Relaxed surfaces of Cr3Co27Pt10 (P-6m2)

Miller indices refer to the conventional cell with roughly a = 5.2 Å, c = 20.6 Å. A slab's termination, or an adsorbate's site, needn't be the most stable one. Unless it was free, the lattice is the bulk crystal's, which may come from another functional.

A (0001) slab (27 Co, 3 Cr and 10 Pt atoms, net moment 51.4 μB), relaxed in r2SCAN with the first 16 atoms held:
40
Lattice="5.2061 0 0 -2.5682 4.5285 0 0 0 32.9825" pbc="T T F"
Co 1.227 0.703 13.525
Co 3.98 0.714 13.505
Pt 0.025 3.018 13.54
Co 2.632 3.115 13.525
Co 0.006 1.412 15.583
Pt 2.608 1.513 15.569
Co -1.351 3.82 15.574
Co 1.413 3.827 15.583
Co 1.226 0.705 17.624
Co 3.98 0.714 17.625
Pt 0.028 3.016 17.626
Co 2.629 3.114 17.624
Co 0.004 1.414 19.674
Pt 2.604 1.516 19.674
Co -1.351 3.819 19.674
Co 1.41 3.828 19.674
Co 0.06 1.481 7.215
Pt 2.659 1.484 7.169
Co 1.38 3.746 7.215
Co -1.246 3.758 7.253
Cr 4.016 0.693 9.287
Cr 1.292 0.763 9.29
Cr 2.612 3.028 9.29
Pt 0.002 3.031 9.394
Pt 2.621 1.506 11.432
Co 0.027 1.428 11.508
Co -1.368 3.829 11.477
Co 1.409 3.801 11.508
Co 1.216 0.696 21.717
Co 3.992 0.707 21.719
Pt 0.029 3.015 21.738
Co 2.632 3.127 21.717
Pt 2.601 1.517 23.738
Co -0.001 1.426 23.808
Co -1.346 3.816 23.806
Co 1.397 3.826 23.808
Co 1.267 0.731 25.753
Co 3.944 0.735 25.754
Co 2.627 3.066 25.753
Pt 0.025 3.018 25.87

A (0001) slab (27 Co, 3 Cr and 10 Pt atoms, net moment 51.5 μB), relaxed in r2SCAN with the first 16 atoms held:
40
Lattice="5.2061 0 0 -2.5682 4.5285 0 0 0 32.9436" pbc="T T F"
Cr 1.289 0.748 13.402
Cr 4.003 0.701 13.402
Pt 0.011 3.026 13.402
Cr 2.623 3.038 13.402
Pt 2.612 1.511 15.524
Co 0.018 1.436 15.583
Co -1.349 3.818 15.555
Co 1.398 3.804 15.583
Co 1.227 0.703 17.605
Co 3.98 0.714 17.585
Pt 0.025 3.018 17.62
Co 2.632 3.115 17.605
Pt 2.608 1.513 19.649
Co 0.006 1.412 19.664
Co -1.351 3.82 19.654
Co 1.413 3.827 19.664
Pt 2.607 1.514 7.11
Co 0.006 1.464 7.213
Co -1.318 3.8 7.22
Co 1.367 3.801 7.213
Co 1.237 0.707 9.164
Co 3.975 0.717 9.181
Pt 0.027 3.017 9.222
Co 2.633 3.103 9.164
Co 0.023 1.425 11.227
Co 1.41 3.806 11.227
Pt 2.618 1.508 11.264
Co -1.356 3.823 11.254
Co 1.216 0.7 21.7
Co 3.991 0.708 21.702
Pt 0.028 3.016 21.72
Co 2.629 3.125 21.7
Pt 2.604 1.516 23.72
Co 0.002 1.426 23.79
Co -1.343 3.815 23.789
Co 1.399 3.823 23.79
Co 1.268 0.729 25.734
Co 3.946 0.734 25.738
Co 2.629 3.066 25.734
Pt 0.027 3.017 25.852
